Relaxed surfaces of FeCoSi2 (P21)

Miller indices refer to the conventional cell with roughly a = 8.8 Å, b = 4.4 Å, c = 4.4 Å, beta = 90.0°. A slab's termination, or an adsorbate's site, needn't be the most stable one. Unless it was free, the lattice is the bulk crystal's, which may come from another functional.

A (100) slab (4 Co, 4 Fe and 8 Si atoms), relaxed in RPBE:
16
Lattice="4.4779 0 0 0 4.4753 0 0 0 21.8768" pbc="T T F"
Si 1.732 2.974 7.263
Co 3.981 3.807 7.304
Si 4.08 1.559 7.837
Fe 1.779 0.707 8.079
Co 2.736 2.829 9.389
Si 0.436 3.793 9.415
Si 2.657 0.693 10.212
Fe 0.506 1.628 10.319
Fe 3.978 3.866 11.558
Si 1.826 2.93 11.665
Co 1.748 0.591 12.488
Si 4.047 1.555 12.462
Fe 2.704 2.945 13.798
Si 0.403 3.796 14.039
Si 2.752 0.737 14.614
Co 0.502 1.569 14.573

A (100) slab with H added as an adsorbate (8 Co, 8 Fe, 1 H and 16 Si atoms), relaxed in RPBE with the first 16 atoms held:
33
Lattice="4.4779 4.4753 0 -4.4779 4.4753 0 0 0 21.8768" pbc="T T F"
Si -2.746 2.974 6.013
Si 1.732 2.974 6.013
Co -0.496 3.807 6.054
Co -0.496 8.282 6.054
Si -0.397 1.559 6.587
Si -0.397 6.034 6.587
Fe -2.698 5.182 6.829
Fe 1.78 5.182 6.829
Co -1.742 2.829 8.139
Co 2.736 2.829 8.139
Si 0.436 3.793 8.165
Si 0.436 8.268 8.165
Si -1.82 5.168 8.962
Si 2.657 5.168 8.962
Fe 0.506 1.628 9.069
Fe 0.506 6.104 9.069
Fe -0.501 3.863 10.311
Fe -0.507 8.333 10.325
Si -2.656 2.931 10.407
Si 1.828 2.925 10.424
Si -0.421 1.549 11.204
Co -2.722 5.067 11.241
Si -0.429 6.039 11.2
Co 1.762 5.064 11.256
Fe -1.774 2.927 12.535
Fe 2.706 2.944 12.595
Si 0.348 3.829 12.702
Si 0.417 8.283 12.804
Co 0.551 1.606 13.329
Co 0.499 6.036 13.31
Si -1.706 5.17 13.355
Si 2.772 5.223 13.376
H 1.613 2.786 13.896

A (100) slab with H added as an adsorbate (8 Co, 8 Fe, 1 H and 16 Si atoms), relaxed in RPBE with the first 16 atoms held:
33
Lattice="4.4779 4.4753 0 -4.4779 4.4753 0 0 0 21.8768" pbc="T T F"
Si -2.746 2.974 6.013
Si 1.732 2.974 6.013
Co -0.496 3.807 6.054
Co -0.496 8.282 6.054
Si -0.397 1.559 6.587
Si -0.397 6.034 6.587
Fe -2.698 5.182 6.829
Fe 1.78 5.182 6.829
Co -1.742 2.829 8.139
Co 2.736 2.829 8.139
Si 0.436 3.793 8.165
Si 0.436 8.268 8.165
Si -1.82 5.168 8.962
Si 2.657 5.168 8.962
Fe 0.506 1.628 9.069
Fe 0.506 6.104 9.069
Fe -0.497 3.869 10.309
Fe -0.505 8.336 10.305
Si -2.649 2.933 10.415
Si 1.819 2.935 10.415
Si -0.431 1.546 11.209
Co 1.755 5.079 11.242
Si -0.43 6.025 11.21
Co -2.744 5.069 11.253
Fe 2.703 2.94 12.534
Fe -1.748 2.942 12.552
Si 0.417 3.793 12.777
Si 0.38 8.269 12.76
Co 0.491 6.041 13.331
Co 0.474 1.56 13.432
Si -1.749 5.212 13.389
Si 2.73 5.214 13.4
H -3.056 5.38 14.553

A (100) slab with H added as an adsorbate (8 Co, 8 Fe, 1 H and 16 Si atoms), relaxed in RPBE with the first 16 atoms held:
33
Lattice="4.4779 4.4753 0 -4.4779 4.4753 0 0 0 21.8768" pbc="T T F"
Si -2.746 2.974 6.013
Si 1.732 2.974 6.013
Co -0.496 3.807 6.054
Co -0.496 8.282 6.054
Si -0.397 1.559 6.587
Si -0.397 6.034 6.587
Fe -2.698 5.182 6.829
Fe 1.78 5.182 6.829
Co -1.742 2.829 8.139
Co 2.736 2.829 8.139
Si 0.436 3.793 8.165
Si 0.436 8.268 8.165
Si -1.82 5.168 8.962
Si 2.657 5.168 8.962
Fe 0.506 1.628 9.069
Fe 0.506 6.104 9.069
Fe -0.506 3.86 10.305
Fe -0.49 8.342 10.307
Si -2.651 2.929 10.426
Si 1.825 2.938 10.401
Si -0.438 1.552 11.224
Co -2.734 5.068 11.25
Co 1.752 5.08 11.228
Si -0.421 6.02 11.219
Fe 2.7 2.933 12.513
Fe -1.772 2.952 12.576
Si 0.432 3.78 12.766
Si 0.388 8.252 12.78
Co 0.523 1.549 13.345
Si -1.696 5.213 13.394
Si 2.743 5.204 13.395
Co 0.516 6.013 13.394
H -0.322 5.658 14.649

A (100) slab (8 Co, 8 Fe and 16 Si atoms, net moment 11.4 μB), relaxed in r2SCAN:
32
Lattice="4.4081 0 0 0 4.4031 0 0 0 30.5707" pbc="T T F"
Si 1.682 2.93 7.196
Co 3.877 3.803 7.236
Si 3.903 1.598 7.773
Fe 1.67 0.676 8.084
Co 2.664 2.816 9.336
Si 0.396 3.712 9.373
Si 2.659 0.685 10.178
Fe 0.495 1.577 10.217
Fe 3.931 3.791 11.513
Si 1.786 2.906 11.576
Si 3.993 1.523 12.374
Co 1.711 0.635 12.469
Fe 2.686 2.806 13.712
Si 0.409 3.691 13.754
Si 2.608 0.677 14.596
Co 0.482 1.574 14.68
Co 3.949 3.775 15.891
Si 1.823 2.878 15.975
Si 4.022 1.49 16.817
Fe 1.745 0.604 16.858
Co 2.72 2.837 18.102
Si 0.438 3.724 18.196
Si 2.645 0.705 18.995
Fe 0.5 1.59 19.058
Si 1.772 2.887 20.393
Fe 3.936 3.778 20.354
Co 1.767 0.615 21.235
Si 4.035 1.51 21.198
Fe 2.761 2.878 22.487
Si 0.528 3.8 22.798
Co 0.554 1.601 23.335
Si 2.749 0.729 23.374

A (001) slab (12 Co, 12 Fe and 24 Si atoms, net moment 18.4 μB), relaxed in r2SCAN with the first 16 atoms held:
48
Lattice="4.4031 0 0 0 8.8219 0 0 0 26.1533" pbc="T T F"
Fe 3.786 2.832 11.5
Co 3.765 7.213 11.478
Si 1.508 3.717 11.582
Si 1.486 8.112 11.561
Si 3.688 0.698 12.39
Si 3.71 5.093 12.37
Co 1.563 1.597 12.473
Fe 1.584 5.978 12.452
Co 0.612 3.797 13.708
Fe 0.595 8.195 13.684
Si 2.898 2.873 13.783
Si 2.874 7.317 13.759
Si 0.673 1.49 14.601
Si 0.697 5.934 14.576
Fe 2.796 0.611 14.675
Co 2.813 5.01 14.651
Fe 3.819 2.81 7.119
Si 1.604 3.684 7.193
Co 3.769 7.243 7.22
Si 1.561 8.198 7.166
Si 3.709 0.614 7.831
Si 3.731 5.054 7.83
Fe 1.564 5.991 7.988
Co 1.556 1.553 8.051
Co 0.632 3.82 9.323
Si 2.877 7.286 9.349
Fe 0.62 8.215 9.334
Si 2.888 2.887 9.359
Fe 2.795 0.604 10.249
Si 0.666 1.543 10.162
Co 2.817 5.023 10.237
Si 0.699 5.937 10.166
Fe 3.788 2.827 15.905
Co 3.764 7.22 15.891
Si 1.513 3.715 16
Si 1.497 8.111 16.002
Si 3.729 0.692 16.761
Si 3.718 5.1 16.79
Fe 1.559 5.985 16.836
Co 1.583 1.571 16.859
Co 0.617 3.733 18.102
Fe 0.543 8.218 18.185
Si 2.885 2.862 18.282
Si 2.804 7.198 18.335
Co 2.829 5.024 18.948
Si 0.661 1.595 19.016
Si 0.635 5.848 18.989
Fe 2.826 0.585 19.071

A (010) slab (12 Co, 12 Fe and 24 Si atoms, net moment 18.4 μB), relaxed in r2SCAN with the first 16 atoms held:
48
Lattice="4.4081 0 0 0.0076 8.8219 0 0 0 26.1371" pbc="T T F"
Co 0.475 3.804 11.49
Fe 0.502 8.203 11.473
Si 3.988 1.498 11.551
Si 4.017 5.942 11.575
Co 1.708 1.604 12.441
Si 2.601 3.722 12.386
Si 2.626 8.118 12.364
Fe 1.733 5.984 12.462
Fe 3.913 0.619 13.675
Co 3.941 5.018 13.691
Si 0.399 2.88 13.776
Si 0.427 7.324 13.752
Si 1.79 0.704 14.566
Si 1.815 5.099 14.588
Co 2.708 7.218 14.643
Fe 2.682 2.838 14.664
Si 3.942 5.9 7.139
Fe 0.489 8.231 7.089
Si 4 1.652 7.174
Co 0.48 3.795 7.25
Si 2.667 3.726 7.806
Si 2.678 8.183 7.878
Co 1.769 1.58 8.032
Fe 1.707 6.059 7.982
Fe 3.94 0.599 9.286
Co 3.923 5.04 9.319
Si 0.415 2.872 9.371
Si 0.41 7.267 9.4
Si 1.798 0.695 10.142
Si 1.797 5.09 10.149
Co 2.686 7.215 10.246
Fe 2.691 2.831 10.251
Co 0.476 3.79 15.887
Fe 0.479 8.215 15.904
Si 3.994 1.551 15.966
Si 3.992 5.935 16.005
Co 1.73 1.587 16.843
Si 2.607 3.75 16.753
Fe 1.71 5.96 16.809
Si 2.608 8.102 16.78
Fe 3.957 0.62 18.084
Co 3.968 4.954 18.09
Si 0.528 2.89 18.321
Si 0.458 7.201 18.36
Co 2.674 7.186 18.895
Si 1.755 0.491 18.982
Fe 2.75 2.693 19.048
Si 1.82 5.019 18.958

A (101) slab (12 Co, 12 Fe and 24 Si atoms, net moment 20.4 μB), relaxed in r2SCAN with the first 16 atoms held:
48
Lattice="4.4031 0 0 0 9.8585 0 0 0 24.624" pbc="T T F"
Fe 1.584 0.626 11.03
Si 0.673 5.463 11.015
Fe 0.595 3.16 11.141
Si 1.508 8.073 11.263
Si 3.71 9.656 11.352
Fe 2.796 4.71 11.474
Si 2.874 2.408 11.601
Fe 3.786 7.245 11.585
Si 0.697 1.536 12.95
Co 1.563 6.576 13.008
Co 0.612 9.095 13.129
Si 1.486 4.104 13.224
Si 3.688 5.734 13.336
Co 2.813 0.743 13.431
Co 3.765 3.263 13.552
Si 2.898 8.302 13.609
Si 0.674 3.543 7.008
Fe 1.465 8.514 7.033
Fe 0.71 1.21 7.16
Si 1.622 6.113 7.312
Si 3.637 7.704 7.333
Fe 2.829 2.679 7.486
Si 2.955 0.365 7.569
Fe 3.831 5.315 7.645
Si 0.679 9.408 9.021
Co 1.587 4.591 9.057
Co 0.598 7.11 9.184
Si 1.518 2.149 9.306
Si 3.715 3.738 9.375
Co 2.809 8.648 9.48
Co 3.776 1.305 9.597
Si 2.884 6.354 9.659
Fe 1.543 2.663 15.01
Si 0.692 7.441 14.989
Fe 0.613 5.111 15.129
Si 1.522 0.161 15.211
Si 3.692 1.782 15.322
Fe 2.818 6.66 15.399
Fe 3.793 9.204 15.514
Si 2.888 4.349 15.676
Co 1.585 8.509 16.932
Co 0.628 1.188 17.021
Si 0.675 3.493 17.182
Co 2.834 2.72 17.302
Si 1.57 6.105 17.29
Si 3.759 7.724 17.317
Si 2.854 0.45 17.509
Co 3.807 5.384 17.471

A (10-1) slab (12 Co, 12 Fe and 24 Si atoms, net moment 20.9 μB), relaxed in r2SCAN:
48
Lattice="4.4031 0 0 0 9.8653 0 0 0 24.646" pbc="T T F"
Si 3.702 5.402 7.065
Fe 2.902 0.52 7.154
Si 2.788 2.929 7.235
Si 0.724 1.311 7.339
Co 3.739 7.691 7.353
Si 1.489 8.568 7.468
Fe 1.527 6.197 7.573
Co 0.579 3.655 7.721
Si 3.701 9.293 9.04
Co 2.802 4.299 9.125
Fe 3.746 1.767 9.154
Si 2.923 6.727 9.301
Co 1.554 0.218 9.526
Si 0.673 5.087 9.465
Si 1.486 2.513 9.636
Fe 0.668 7.543 9.604
Si 3.7 3.392 11.033
Fe 2.815 8.221 11.043
Co 3.779 5.704 11.2
Si 2.893 0.794 11.26
Si 0.682 9.067 11.394
Fe 1.574 4.142 11.499
Co 0.611 1.641 11.619
Si 1.516 6.452 11.649
Co 2.813 2.305 13.027
Si 3.717 7.359 12.997
Fe 3.775 9.67 13.147
Si 2.884 4.744 13.252
Si 0.691 3.152 13.386
Co 1.578 8.108 13.446
Si 1.498 0.554 13.613
Fe 0.613 5.591 13.603
Si 3.687 1.434 15.01
Fe 2.87 6.269 15.042
Co 3.756 3.728 15.12
Si 2.874 8.724 15.181
Si 0.721 7.085 15.345
Fe 1.545 2.179 15.492
Co 0.601 9.512 15.521
Si 1.499 4.519 15.606
Co 2.781 0.291 16.925
Fe 3.729 7.615 17.073
Si 3.69 5.244 17.178
Si 2.925 2.635 17.307
Co 1.537 6.121 17.293
Si 0.587 1.017 17.411
Fe 0.7 3.426 17.492
Si 1.5 8.41 17.581

A (201) slab (16 Co, 16 Fe and 32 Si atoms, net moment 25.8 μB), relaxed in r2SCAN:
64
Lattice="4.4031 0 0 0 12.4667 0 0 0 26.2081" pbc="T T F"
Si 1.604 3.365 6.97
Si 1.508 10.056 7.087
Si 0.666 7.655 7.607
Fe 3.722 9.474 7.648
Si 0.574 1.247 7.693
Co 3.791 3.166 7.675
Co 2.752 0.835 8.328
Fe 2.816 6.977 8.305
Fe 0.685 5.37 8.357
Co 0.612 11.647 8.519
Si 2.953 4.826 9.099
Si 2.855 11.134 9.089
Fe 1.57 3.044 9.265
Co 1.56 9.22 9.258
Si 3.697 2.32 9.801
Si 3.708 8.577 9.774
Si 1.487 0.771 10.178
Si 1.506 7.02 10.172
Fe 3.749 0.107 10.749
Co 3.789 6.293 10.728
Si 0.658 10.73 10.731
Si 0.705 4.471 10.8
Fe 2.78 10.118 11.45
Co 2.83 3.874 11.46
Fe 0.59 8.576 11.648
Co 0.616 2.338 11.662
Si 2.895 1.737 12.341
Fe 1.585 6.119 12.315
Si 2.877 7.975 12.321
Co 1.553 12.375 12.314
Si 3.718 5.444 12.887
Si 3.688 11.679 12.885
Si 1.516 3.892 13.321
Si 1.487 10.124 13.323
Si 0.676 1.361 13.887
Fe 3.787 3.217 13.893
Si 0.693 7.599 13.867
Co 3.754 9.428 13.894
Co 2.818 6.998 14.546
Fe 2.791 0.76 14.56
Co 0.629 5.462 14.748
Fe 0.578 11.684 14.758
Si 2.906 4.865 15.409
Co 1.588 3.043 15.48
Fe 1.547 9.229 15.459
Si 2.86 11.073 15.477
Si 3.708 2.316 16.036
Si 3.688 8.564 16.03
Si 1.507 0.759 16.434
Si 1.496 7.016 16.407
Co 3.762 0.116 16.95
Fe 3.772 6.292 16.943
Si 0.752 4.51 17.109
Si 0.653 10.668 17.12
Co 2.813 10.156 17.689
Fe 0.614 2.359 17.903
Fe 2.887 3.966 17.851
Co 0.551 8.501 17.88
Co 1.59 6.169 18.533
Si 2.776 8.089 18.515
Si 2.868 1.681 18.601
Fe 1.52 12.329 18.56
Si 3.709 11.746 19.121
Si 3.806 5.971 19.238

A (210) slab (16 Co, 16 Fe and 32 Si atoms, net moment 24.8 μB), relaxed in r2SCAN with the first 28 atoms held:
64
Lattice="4.4081 0 0 0.0076 12.4649 0 0 0 26.2159" pbc="T T F"
Co 2.708 4.004 10.748
Si 4.017 2.157 10.791
Si 3.996 8.384 10.75
Fe 2.69 10.243 10.784
Fe 1.733 1.561 11.449
Co 1.715 7.829 11.456
Co 3.941 0.008 11.636
Fe 3.921 6.262 11.633
Fe 0.502 3.83 12.316
Si 1.798 5.692 12.324
Co 0.482 10.059 12.337
Si 1.822 11.898 12.328
Si 2.626 3.14 12.887
Si 2.609 9.368 12.913
Si 0.427 1.598 13.308
Si 0.407 7.79 13.302
Co 2.708 0.894 13.864
Si 3.996 5.273 13.867
Fe 2.69 7.133 13.9
Si 4.024 11.512 13.907
Co 1.715 4.719 14.572
Fe 1.741 10.915 14.565
Fe 3.921 3.151 14.749
Co 3.948 9.363 14.752
Fe 0.502 0.719 15.432
Si 1.798 2.581 15.44
Si 1.822 8.787 15.444
Co 0.482 6.949 15.453
Si 0.585 7.237 6.954
Si 0.387 1.507 7.103
Si 3.887 5.128 7.617
Fe 2.62 0.893 7.656
Co 2.771 7.095 7.669
Si 3.987 11.534 7.658
Fe 1.678 4.791 8.309
Fe 3.976 9.26 8.359
Co 1.716 10.948 8.378
Co 3.925 3.093 8.539
Si 1.772 2.577 9.108
Si 1.843 8.795 9.068
Fe 0.526 6.931 9.242
Co 0.46 0.682 9.273
Si 2.605 0.022 9.801
Si 2.662 6.276 9.807
Si 0.406 4.666 10.176
Si 0.422 10.918 10.192
Si 2.628 0.049 16.031
Si 2.613 6.255 16.027
Si 0.42 4.689 16.429
Si 0.464 10.885 16.376
Fe 2.692 4.043 16.933
Co 2.733 10.264 16.921
Si 4.015 2.168 17.13
Si 3.957 8.358 17.154
Co 1.766 1.602 17.679
Co 3.901 6.221 17.848
Fe 1.701 7.903 17.798
Fe 3.994 12.416 17.892
Co 0.462 3.812 18.507
Si 1.736 5.663 18.539
Fe 0.561 10.044 18.503
Si 1.805 12.009 18.583
Si 2.65 3.263 19.084
Si 2.769 9.791 19.211

A (011) slab (16 Co, 16 Fe and 32 Si atoms, net moment 25.4 μB), relaxed in r2SCAN with the first 28 atoms held:
64
Lattice="6.2304 0 0 0.0054 8.8219 0 0 0 26.2103" pbc="T T F"
Si 0.223 0.709 10.766
Co 4.586 3.81 10.773
Si 0.225 5.105 10.796
Fe 4.617 8.208 10.778
Fe 0.785 2.843 11.464
Co 0.818 7.224 11.465
Fe 2.355 0.625 11.635
Co 2.363 5.023 11.664
Co 4.785 1.61 12.319
Si 2.916 2.887 12.338
Fe 4.788 5.99 12.349
Si 2.953 7.33 12.338
Si 5.456 3.729 12.91
Si 5.489 8.124 12.909
Si 0.798 1.504 13.3
Si 0.801 5.948 13.335
Si 3.342 0.711 13.881
Co 1.474 3.811 13.888
Si 3.344 5.107 13.911
Fe 1.505 8.21 13.893
Fe 3.904 2.845 14.579
Co 3.937 7.226 14.58
Fe 5.474 0.627 14.751
Co 5.482 5.025 14.779
Co 1.674 1.612 15.434
Si 6.035 2.888 15.453
Fe 1.677 5.992 15.464
Si 6.072 7.332 15.453
Si 1.025 1.702 7.052
Si 0.752 5.839 7.107
Si 3.286 0.579 7.635
Fe 1.319 8.145 7.571
Si 3.327 5.096 7.705
Co 1.494 3.803 7.755
Fe 3.921 2.766 8.313
Co 3.862 7.254 8.333
Fe 5.529 0.613 8.42
Co 5.421 5.039 8.572
Si 6.07 2.935 9.15
Fe 1.665 6.042 9.248
Si 5.973 7.236 9.159
Co 1.683 1.56 9.258
Si 2.362 3.721 9.816
Si 2.382 8.129 9.815
Si 3.917 1.511 10.192
Si 3.911 5.942 10.197
Si 2.362 3.733 16.02
Si 2.33 8.131 16.038
Si 3.939 1.549 16.388
Si 3.889 5.931 16.407
Co 4.634 3.84 16.961
Fe 4.532 8.189 16.957
Si 0.216 0.661 17.098
Si 0.298 5.078 17.116
Co 0.727 7.262 17.718
Fe 0.921 2.783 17.765
Fe 2.46 0.67 17.946
Co 2.424 4.995 17.868
Co 4.817 1.611 18.456
Si 3.06 2.966 18.648
Fe 4.85 5.992 18.592
Si 2.854 7.191 18.561
Si 5.481 3.692 19.144
Si 5.092 8.303 19.184

A (20-1) slab (16 Co, 16 Fe and 32 Si atoms, net moment 26.6 μB), relaxed in r2SCAN:
64
Lattice="4.4031 0 0 0 12.4774 0 0 0 26.2138" pbc="T T F"
Si 2.916 8.589 7.027
Si 2.757 2.693 7.086
Si 3.763 4.978 7.621
Fe 0.675 9.282 7.603
Si 3.735 11.166 7.699
Co 0.556 3.069 7.754
Fe 1.579 5.38 8.271
Co 1.578 11.695 8.402
Fe 3.742 0.875 8.457
Co 3.777 7.039 8.517
Si 1.496 1.362 9.072
Si 1.527 7.579 9.072
Fe 2.809 9.468 9.207
Co 2.788 3.248 9.3
Si 0.685 10.161 9.828
Si 0.664 3.87 9.872
Si 2.901 5.478 10.143
Si 2.893 11.7 10.181
Fe 0.632 6.137 10.744
Si 3.703 8.002 10.733
Si 3.684 1.766 10.772
Co 0.597 12.409 10.768
Fe 1.564 2.326 11.462
Co 1.572 8.584 11.455
Co 3.755 3.906 11.681
Fe 3.775 10.151 11.665
Co 2.812 0.103 12.314
Si 1.497 4.468 12.328
Fe 2.798 6.335 12.291
Si 1.507 10.716 12.337
Si 0.691 0.794 12.921
Si 0.669 7.031 12.897
Si 2.871 2.337 13.317
Si 2.893 8.574 13.293
Fe 0.596 3.033 13.922
Si 3.699 4.9 13.886
Co 0.611 9.266 13.9
Si 3.708 11.129 13.877
Co 1.553 5.463 14.533
Fe 1.574 11.694 14.549
Co 3.774 0.785 14.759
Fe 3.765 7.042 14.752
Si 1.482 7.602 15.441
Co 2.799 9.436 15.446
Si 1.502 1.366 15.481
Fe 2.834 3.231 15.47
Si 0.691 10.145 16.032
Si 0.7 3.89 16.071
Si 2.865 5.498 16.342
Si 2.887 11.684 16.386
Co 0.587 6.12 16.914
Fe 0.608 12.377 17.007
Si 3.728 1.789 17.142
Si 3.698 8.006 17.142
Co 1.576 2.329 17.697
Fe 1.541 8.493 17.757
Co 3.779 10.15 17.812
Fe 3.78 3.989 17.943
Co 2.758 6.299 18.46
Si 1.533 10.679 18.515
Fe 2.876 0.086 18.611
Si 1.562 4.39 18.593
Si 0.555 6.675 19.128
Si 0.714 0.779 19.186

A (021) slab (24 Co, 24 Fe and 48 Si atoms, net moment 39.6 μB), relaxed in r2SCAN with the first 32 atoms held:
96
Lattice="8.8219 0 0 -0.0076 9.8546 0 0 0 24.6287" pbc="T T F"
Si 0.706 1.03 11.009
Si 5.101 1.022 11.038
Co 1.601 6.066 11.041
Fe 5.982 6.056 11.069
Fe 0.615 8.587 11.16
Co 5.013 8.573 11.186
Si 1.497 3.628 11.263
Si 5.941 3.617 11.296
Si 3.721 5.244 11.39
Si 8.116 5.216 11.38
Co 7.221 0.249 11.486
Fe 2.84 0.278 11.495
Co 3.805 2.802 11.607
Fe 8.203 2.774 11.603
Si 2.877 7.835 11.65
Si 7.321 7.802 11.639
Co 1.605 2.123 13.01
Fe 5.986 2.113 13.039
Si 0.702 6.941 12.979
Si 5.097 6.933 13.007
Fe 0.619 4.644 13.13
Co 5.017 4.63 13.155
Si 1.494 9.539 13.233
Si 8.12 1.272 13.349
Si 5.937 9.528 13.265
Si 3.725 1.301 13.359
Fe 2.836 6.189 13.464
Co 7.217 6.16 13.455
Si 2.881 3.891 13.62
Si 7.325 3.858 13.609
Co 3.801 8.713 13.577
Fe 8.199 8.685 13.573
Fe 5.979 3.972 7.105
Si 5.086 8.919 7.093
Si 0.597 8.991 7.082
Si 1.667 1.627 7.242
Co 1.624 4.025 7.201
Fe 0.667 6.601 7.217
Si 5.804 1.643 7.306
Si 3.721 3.173 7.372
Si 8.228 3.53 7.355
Co 5.045 6.66 7.376
Fe 2.776 8.107 7.499
Fe 8.191 1.011 7.604
Si 2.996 5.758 7.576
Si 7.192 5.915 7.59
Co 7.239 8.189 7.555
Co 3.764 0.797 7.744
Si 5.082 4.966 9.026
Co 1.583 0.134 9.085
Fe 6.018 0.162 9.088
Si 0.729 4.947 9.065
Fe 0.575 2.616 9.152
Co 5.011 2.661 9.259
Si 1.544 7.589 9.335
Si 5.941 7.574 9.314
Si 3.711 9.15 9.423
Si 8.134 9.188 9.385
Fe 2.838 4.202 9.542
Co 7.224 4.244 9.512
Co 3.771 6.747 9.649
Fe 8.24 6.711 9.572
Si 2.878 1.911 9.668
Si 7.242 1.954 9.678
Si 0.691 2.994 14.966
Si 5.112 2.957 14.991
Co 1.586 8.021 15.004
Fe 5.963 8.014 14.991
Fe 0.6 0.68 15.129
Co 5.014 0.674 15.113
Si 1.545 5.583 15.18
Si 5.926 5.634 15.239
Si 3.731 7.204 15.306
Si 8.135 7.215 15.342
Fe 2.836 2.229 15.395
Co 7.248 2.244 15.403
Co 3.842 4.737 15.531
Fe 8.197 4.8 15.61
Si 2.866 9.788 15.62
Si 7.225 9.782 15.59
Co 1.63 4.066 16.867
Fe 6.047 4.052 16.965
Si 0.636 8.869 17.02
Co 4.957 6.634 17.061
Si 5.119 8.926 17.092
Fe 0.689 6.481 17.161
Si 5.957 1.648 17.277
Si 1.593 1.671 17.298
Si 3.753 3.215 17.311
Si 8.295 3.218 17.335
Co 7.252 8.142 17.276
Co 3.798 0.884 17.426
Fe 8.222 0.877 17.439
Fe 2.802 8.085 17.438
Si 7.153 5.932 17.557
Si 2.976 5.696 17.656

A (410) slab (24 Co, 24 Fe and 48 Si atoms, net moment 40.7 μB), relaxed in r2SCAN with the first 32 atoms held:
96
Lattice="4.4081 0 0 0.0076 19.6981 0 0 0 24.6406" pbc="T T F"
Si 3.996 9.926 11.014
Si 4.017 0.07 11.054
Fe 0.502 5.11 11.058
Co 0.482 14.95 11.077
Fe 3.921 7.633 11.18
Co 3.948 17.462 11.176
Si 0.427 2.679 11.293
Si 0.407 12.492 11.275
Si 2.626 4.275 11.381
Si 2.609 14.112 11.405
Co 1.715 9.176 11.507
Fe 1.741 18.993 11.49
Co 2.708 1.835 11.598
Fe 2.69 11.679 11.634
Si 1.798 6.874 11.655
Si 1.822 16.697 11.651
Fe 0.502 1.173 13.03
Si 3.996 5.989 12.986
Co 0.482 11.013 13.049
Si 4.024 15.831 13.026
Co 3.948 13.525 13.148
Fe 3.921 3.696 13.152
Si 0.407 8.555 13.247
Si 0.435 18.44 13.265
Si 2.626 0.338 13.353
Si 2.609 10.175 13.377
Co 1.715 5.24 13.479
Fe 1.741 15.056 13.462
Si 1.798 2.937 13.627
Fe 2.69 7.742 13.606
Si 1.822 12.76 13.622
Co 2.715 17.596 13.57
Si 3.933 7.961 7.011
Fe 0.412 12.89 7.121
Si 3.984 17.776 7.074
Co 0.412 3.043 7.205
Si 0.504 10.463 7.241
Fe 3.995 15.429 7.195
Si 0.478 0.725 7.326
Si 2.598 2.332 7.371
Co 3.905 5.674 7.352
Si 2.606 12.084 7.379
Fe 1.705 7.216 7.513
Si 1.749 4.826 7.573
Si 1.823 14.707 7.629
Co 1.7 17.008 7.595
Co 2.713 9.722 7.706
Fe 2.732 19.572 7.659
Si 3.973 4.009 9.057
Fe 0.518 9.017 9.086
Si 3.984 13.849 9.068
Co 0.502 18.89 9.102
Co 3.912 1.685 9.227
Fe 3.961 11.545 9.184
Si 0.397 6.578 9.297
Si 0.449 16.445 9.327
Si 2.657 8.221 9.425
Si 2.633 18.03 9.405
Fe 1.714 3.246 9.527
Co 1.718 13.113 9.538
Co 2.649 5.785 9.614
Si 1.813 10.814 9.648
Si 1.794 0.961 9.668
Fe 2.721 15.61 9.652
Si 3.999 2.059 14.974
Co 0.496 7.077 15.03
Si 3.989 11.855 14.998
Fe 0.481 16.916 15.036
Co 3.942 9.581 15.108
Si 0.412 4.645 15.241
Si 0.486 14.453 15.213
Fe 3.928 19.442 15.204
Si 2.63 6.226 15.315
Si 2.651 16.096 15.335
Co 1.725 1.301 15.411
Fe 1.72 11.17 15.467
Co 2.766 13.658 15.54
Fe 2.692 3.822 15.57
Si 1.798 8.836 15.583
Si 1.758 18.674 15.638
Co 0.476 3.123 16.94
Fe 0.602 12.912 16.949
Co 3.862 5.712 17.07
Si 4.027 7.996 17.055
Fe 4.039 15.518 17.088
Si 4.12 17.848 17.208
Si 0.518 0.793 17.35
Si 2.658 2.329 17.325
Si 0.425 10.475 17.296
Co 1.845 17.004 17.301
Co 2.666 9.768 17.421
Si 2.803 12.165 17.395
Fe 1.784 7.232 17.491
Fe 2.747 19.655 17.469
Si 1.705 4.889 17.561
Si 1.882 14.713 17.569
